Relaxed surfaces of LaB3N4 (P-62c)

Miller indices refer to the conventional cell with roughly a = 4.5 Å, c = 8.5 Å. A slab's termination, or an adsorbate's site, needn't be the most stable one. Unless it was free, the lattice is the bulk crystal's, which may come from another functional.

A (0001) slab (12 B, 4 La and 16 N atoms), relaxed in r2SCAN with the first 16 atoms held:
32
Lattice="4.397 0 0 -2.1985 3.8079 0 0 0 31.5919" pbc="T T F"
La 2.199 1.269 12.206
N 0 2.539 12.206
B 0 2.539 13.798
B 0 0 14.399
N 1.457 0 14.399
N -0.728 1.262 14.399
N 1.47 2.546 14.399
B 2.199 1.269 15
N 2.199 1.269 16.592
La 0 2.539 16.592
B 2.199 1.269 18.184
B 0 0 18.785
N 1.457 0 18.785
N -0.728 1.262 18.785
N 1.47 2.546 18.785
B 0 2.539 19.386
N 2.199 1.269 7.838
La 0 2.539 7.845
B 2.199 1.269 9.396
B 0 0 10.009
N -0.718 1.267 10.01
N 1.46 2.553 10.01
N -0.742 3.796 10.01
B 0 2.539 10.619
La 2.199 1.269 20.956
N 0 2.539 20.955
B 0 0 24.2
N 1.466 0.003 24.204
B 2.199 1.269 24.235
N 3.662 1.268 24.204
B 0 2.539 24.164
N 1.468 2.537 24.204

A (0001) slab (24 B, 8 La and 32 N atoms), relaxed in r2SCAN:
64
Lattice="4.397 0 0 0 7.6159 0 0 0 33.1841" pbc="T T F"
N 0.127 5.497 7.71
La 2.292 6.239 7.688
B 0.057 5.168 9.2
B 2.177 1.283 9.528
N 1.464 2.548 9.505
N 3.643 1.279 9.567
B 4.385 2.565 9.57
B 2.222 3.82 9.638
N 3.67 3.813 9.565
N 1.454 0.047 9.817
B 4.381 0.017 9.799
N 1.509 5.066 9.847
N 3.677 6.385 9.969
B 2.218 6.334 10.55
La 4.38 4.922 12.115
N 2.106 6.341 12.088
La 2.202 1.335 12.281
N 0.041 2.478 12.345
B 2.173 6.322 13.741
B 0.007 2.505 13.862
N 1.451 5.043 14.321
N 3.653 6.317 14.295
B 2.194 3.786 14.417
N 3.642 3.785 14.423
N 1.446 7.595 14.367
B 4.379 7.583 14.373
N 3.657 1.223 14.477
N 1.475 2.525 14.492
B 4.379 5.049 14.941
B 2.198 1.249 15.059
N 4.388 5.057 16.542
N 2.189 1.249 16.643
La 4.389 2.515 16.63
La 2.19 6.323 16.554
B 4.397 5.057 18.125
B 2.181 1.241 18.243
N 1.459 5.031 18.707
N 3.674 6.333 18.693
B 2.18 3.775 18.811
N 3.645 3.787 18.817
N 1.443 7.593 18.761
B 4.393 7.594 18.767
N 3.65 1.235 18.863
N 1.455 2.509 18.889
B 2.205 6.313 19.322
B 4.371 2.515 19.443
N 2.239 6.286 20.839
La 0.004 5.143 20.903
La 2.182 1.114 21.069
N 4.304 2.533 21.096
B 0.02 2.526 22.634
N 1.478 2.577 23.215
N 3.708 1.258 23.337
B 2.183 3.825 23.385
N 3.652 3.855 23.367
B 0.023 0.012 23.546
N 1.472 0.005 23.619
N 1.445 5.087 23.617
B 2.186 6.373 23.614
B 4.375 5.091 23.656
N 3.663 6.355 23.679
B 2.256 1.36 23.984
N 2.326 1.689 25.474
La 0.094 2.431 25.496
